Relaxed structures from a DFT study of the Si vacancy on Si-terminated MnP-type PdSi(011)

They can include metastable forms and reference structures, such as a clean host or a free molecule. Learned potentials proposed many of the starting structures, and made any amorphous part.

A slab (Pd48Si55), relaxed in r2SCAN with the first 40 atoms held:
103
Lattice="11.1664 -7.0347 0 11.1664 7.0347 0 0 0 24" pbc="T T F"
Si 12.976 -5.885 6.5
Si 6.565 -2.368 6.5
Si 12.149 -2.368 6.5
Si 17.732 -2.368 6.5
Si 7.393 1.149 6.5
Si 12.976 1.149 6.5
Si 18.559 1.149 6.5
Si 12.149 4.667 6.5
Si 9.357 -4.267 7.569
Si 14.94 -4.267 7.569
Si 4.601 -0.75 7.569
Si 10.184 -0.75 7.569
Si 15.767 -0.75 7.569
Si 9.357 2.768 7.569
Si 14.94 2.768 7.569
Si 10.184 6.285 7.569
Pd 11.183 -5.674 8.361
Pd 8.358 -2.157 8.361
Pd 13.942 -2.157 8.361
Pd 5.6 1.361 8.361
Pd 11.183 1.361 8.361
Pd 16.766 1.361 8.361
Pd 8.358 4.878 8.361
Pd 13.942 4.878 8.361
Pd 5.567 -2.786 8.715
Pd 11.15 -2.786 8.715
Pd 16.733 -2.786 8.715
Pd 2.808 0.731 8.715
Pd 8.391 0.731 8.715
Pd 13.974 0.731 8.715
Pd 19.558 0.731 8.715
Pd 11.15 4.248 8.715
Si 7.393 -4.193 9.507
Si 12.976 -4.193 9.507
Si 6.566 -0.676 9.507
Si 12.149 -0.676 9.507
Si 17.732 -0.676 9.507
Si 7.393 2.841 9.507
Si 12.976 2.841 9.507
Si 12.149 6.359 9.507
Si 10.185 -6.197 10.591
Si 9.357 -2.683 10.585
Si 14.943 -2.681 10.584
Si 4.593 0.835 10.59
Si 10.175 0.841 10.575
Si 15.759 0.829 10.589
Si 9.369 4.354 10.584
Si 14.936 4.355 10.592
Pd 11.188 -4.098 11.369
Pd 2.758 -0.588 11.407
Pd 8.344 -0.587 11.374
Pd 13.928 -0.602 11.4
Pd 19.513 -0.59 11.373
Pd 5.624 2.931 11.365
Pd 11.202 2.927 11.372
Pd 16.77 2.929 11.377
Pd 8.406 -4.733 11.683
Pd 13.986 -4.721 11.69
Pd 5.553 -1.217 11.691
Pd 11.132 -1.197 11.676
Pd 16.719 -1.21 11.699
Pd 8.417 2.305 11.699
Pd 13.987 2.291 11.709
Pd 11.139 5.826 11.69
Si 12.142 -6.094 12.517
Si 7.383 -2.631 12.463
Si 12.927 -2.639 12.474
Si 6.583 0.9 12.482
Si 12.164 0.894 12.492
Si 17.75 0.904 12.477
Si 7.387 4.415 12.479
Si 12.958 4.403 12.481
Si 4.609 2.298 13.64
Si 3.823 -1.223 13.661
Si 9.358 -1.183 13.661
Si 14.963 -1.199 13.687
Si 10.177 2.322 13.668
Si 15.745 2.305 13.673
Si 9.36 5.819 13.665
Si 10.26 -4.716 13.767
Pd 11.187 -2.572 14.214
Pd 2.755 0.837 14.162
Pd 5.667 -2.634 14.271
Pd 16.843 -2.616 14.278
Pd 8.315 0.906 14.297
Pd 13.888 0.89 14.326
Pd 19.477 0.913 14.259
Pd 11.238 4.409 14.301
Pd 13.998 -3.302 14.444
Pd 11.107 -6.854 14.476
Pd 8.378 -3.329 14.514
Pd 5.617 0.183 14.549
Pd 16.759 0.196 14.538
Pd 11.162 0.23 14.551
Pd 8.377 3.711 14.55
Pd 13.956 3.724 14.555
Si 12.941 -1.298 15.247
Si 1.806 -1.116 15.215
Si 7.45 -1.226 15.344
Si 18.604 -1.188 15.33
Si 6.523 2.318 15.325
Si 12.119 2.326 15.347
Si 17.721 2.308 15.325

A slab (Pd48Si55), relaxed in r2SCAN with the first 40 atoms held:
103
Lattice="11.1664 -7.0347 0 11.1664 7.0347 0 0 0 24" pbc="T T F"
Si 12.976 -5.885 6.5
Si 6.565 -2.368 6.5
Si 12.149 -2.368 6.5
Si 17.732 -2.368 6.5
Si 7.393 1.149 6.5
Si 12.976 1.149 6.5
Si 18.559 1.149 6.5
Si 12.149 4.667 6.5
Si 9.357 -4.267 7.569
Si 14.94 -4.267 7.569
Si 4.601 -0.75 7.569
Si 10.184 -0.75 7.569
Si 15.767 -0.75 7.569
Si 9.357 2.768 7.569
Si 14.94 2.768 7.569
Si 10.184 6.285 7.569
Pd 11.183 -5.674 8.361
Pd 8.358 -2.157 8.361
Pd 13.942 -2.157 8.361
Pd 5.6 1.361 8.361
Pd 11.183 1.361 8.361
Pd 16.766 1.361 8.361
Pd 8.358 4.878 8.361
Pd 13.942 4.878 8.361
Pd 5.567 -2.786 8.715
Pd 11.15 -2.786 8.715
Pd 16.733 -2.786 8.715
Pd 2.808 0.731 8.715
Pd 8.391 0.731 8.715
Pd 13.974 0.731 8.715
Pd 19.558 0.731 8.715
Pd 11.15 4.248 8.715
Si 7.393 -4.193 9.507
Si 12.976 -4.193 9.507
Si 6.566 -0.676 9.507
Si 12.149 -0.676 9.507
Si 17.732 -0.676 9.507
Si 7.393 2.841 9.507
Si 12.976 2.841 9.507
Si 12.149 6.359 9.507
Si 10.182 -6.188 10.579
Si 9.366 -2.691 10.589
Si 14.935 -2.689 10.585
Si 4.587 0.833 10.596
Si 10.188 0.845 10.588
Si 15.752 0.825 10.588
Si 9.351 4.339 10.576
Si 14.93 4.359 10.602
Pd 11.189 -4.116 11.407
Pd 2.755 -0.581 11.397
Pd 8.354 -0.587 11.365
Pd 13.921 -0.607 11.399
Pd 19.499 -0.572 11.35
Pd 5.615 2.925 11.365
Pd 11.202 2.928 11.408
Pd 16.771 2.922 11.375
Pd 8.4 -4.721 11.681
Pd 13.969 -4.724 11.674
Pd 5.546 -1.217 11.682
Pd 11.136 -1.206 11.685
Pd 16.705 -1.228 11.696
Pd 8.414 2.299 11.694
Pd 13.983 2.291 11.697
Pd 11.134 5.823 11.663
Si 12.12 -6.162 12.548
Si 7.368 -2.615 12.461
Si 12.937 -2.649 12.488
Si 6.575 0.892 12.466
Si 12.172 0.887 12.501
Si 17.719 0.888 12.469
Si 7.366 4.412 12.506
Si 13.001 4.449 12.498
Si 9.404 5.801 13.508
Si 4.608 2.328 13.65
Si 9.362 -1.183 13.655
Si 14.978 -1.214 13.693
Si 10.141 2.32 13.673
Si 15.772 2.261 13.684
Si 10.245 -4.757 13.778
Si 3.712 -1.22 13.802
Pd 11.245 4.364 14.141
Pd 11.174 -2.583 14.219
Pd 2.764 0.882 14.151
Pd 19.446 0.912 14.166
Pd 5.654 -2.625 14.253
Pd 16.849 -2.612 14.337
Pd 8.296 0.902 14.283
Pd 13.889 0.85 14.338
Pd 8.368 -3.322 14.504
Pd 13.993 -3.293 14.482
Pd 5.589 0.187 14.521
Pd 14.033 3.665 14.462
Pd 11.153 0.249 14.57
Pd 16.774 0.178 14.578
Pd 8.368 3.733 14.563
Si 11.637 -6.359 14.938
Si 12.924 -1.293 15.236
Si 7.417 -1.221 15.308
Si 6.528 2.316 15.325
Si 17.717 2.309 15.322
Si 12.168 2.409 15.258
Si 18.652 -1.161 15.432
Pd 21.064 -0.717 15.724
